Relaxed surfaces of LaIr4In6 (P-6m2)

Miller indices refer to the conventional cell with roughly a = 7.8 Å, c = 4.2 Å. A slab's termination, or an adsorbate's site, needn't be the most stable one. Unless it was free, the lattice is the bulk crystal's, which may come from another functional.

A (20-21) slab with O added as an adsorbate (24 In, 16 Ir, 4 La and 1 O atoms), relaxed in RPBE with the first 22 atoms held:
45
Lattice="7.9062 0 0 3.9531 11.0666 0 0 0 25.5107" pbc="T T F"
In 7.906 7.247 6.378
Ir 7.906 9.967 6.688
In 2.242 0.984 7.146
In 5.665 0.984 7.146
In 3.953 4.354 7.062
La 7.906 4.001 7.536
In 5.53 8.907 7.59
In 10.282 8.907 7.59
Ir 5.874 6.157 7.874
Ir 9.939 6.157 7.874
Ir 7.906 0.022 8.326
Ir 3.953 2.147 9.103
In 7.906 10.176 9.421
In 3.953 7.108 9.803
In 2.293 4.304 9.851
In 5.613 4.304 9.851
La 7.906 6.83 10.156
In 1.587 1.158 10.333
In 6.319 1.158 10.333
Ir 5.426 9.424 10.376
Ir 10.387 9.424 10.376
Ir 7.906 3.351 11.062
Ir 3.962 5.396 11.938
In 3.984 2.468 12.055
In 5.601 7.709 12.539
In 10.239 7.709 12.548
In 3.956 10.5 12.478
Ir 1.49 1.741 13.027
In 1.622 4.532 12.973
In 6.314 4.561 13.013
La 7.915 10.182 12.976
Ir 6.478 1.787 13.096
Ir 7.901 6.764 13.689
Ir 3.975 8.821 14.652
In 3.88 6.021 14.969
In 1.548 0.014 15.281
In 6.401 0.03 15.276
In 8.072 2.772 15.265
La 4.089 2.672 15.513
Ir 9.146 5.29 15.546
Ir 6.537 5.129 15.664
In 6.335 7.891 15.744
In 9.525 7.984 15.808
Ir 7.918 10.156 15.777
O 5.393 3.847 16.681

A (20-21) slab (24 In, 16 Ir and 4 La atoms), relaxed in RPBE with the first 22 atoms held:
44
Lattice="7.9062 0 0 3.9531 11.0666 0 0 0 25.5107" pbc="T T F"
In 6.307 7.981 7.234
In 9.505 7.981 7.234
Ir 7.906 10.216 7.305
Ir 6.6 5.258 7.404
Ir 9.212 5.258 7.404
In 1.503 0.02 7.746
In 6.403 0.02 7.746
La 3.953 2.477 7.748
In 7.906 2.803 7.676
In 3.953 5.937 7.799
Ir 3.953 8.799 8.38
Ir 7.906 6.781 9.294
Ir 1.473 1.773 9.945
Ir 6.434 1.773 9.945
In 6.319 4.573 9.989
In 9.494 4.573 9.989
La 7.906 10.246 10.165
In 5.613 7.719 10.47
In 10.199 7.719 10.47
In 3.953 10.524 10.518
In 3.953 2.525 10.9
Ir 3.953 5.418 11.062
Ir 7.906 3.326 11.938
In 1.635 1.166 12.699
In 6.272 1.165 12.698
Ir 5.419 9.452 12.652
Ir 10.393 9.451 12.653
La 7.907 6.87 12.875
In 2.325 4.308 13.035
In 5.582 4.308 13.036
In 3.954 7.126 13.25
In 7.906 10.221 13.592
Ir 3.953 2.158 13.946
Ir 7.907 0.01 14.689
Ir 5.889 6.118 15.084
Ir 9.924 6.119 15.082
La 7.908 3.859 15.282
In 5.538 8.875 15.425
In 10.276 8.875 15.426
In 2.253 0.925 15.894
In 5.653 0.924 15.889
In 3.953 4.324 15.868
Ir 7.906 9.894 16.334
In 7.906 7.147 16.624
